Relaxed crystal structures

BiAuO2 (P63/mmc), relaxed in r2SCAN:
{"group": "P6_3/mmc", "cell": {"a": 3.54, "c": 13.06}, "sites": [["Bi", "2c", "1/3", "2/3", 0.25], ["Au", "2a", 0, 0, 0], ["O", "4e", 0, 0, 0.154]]}
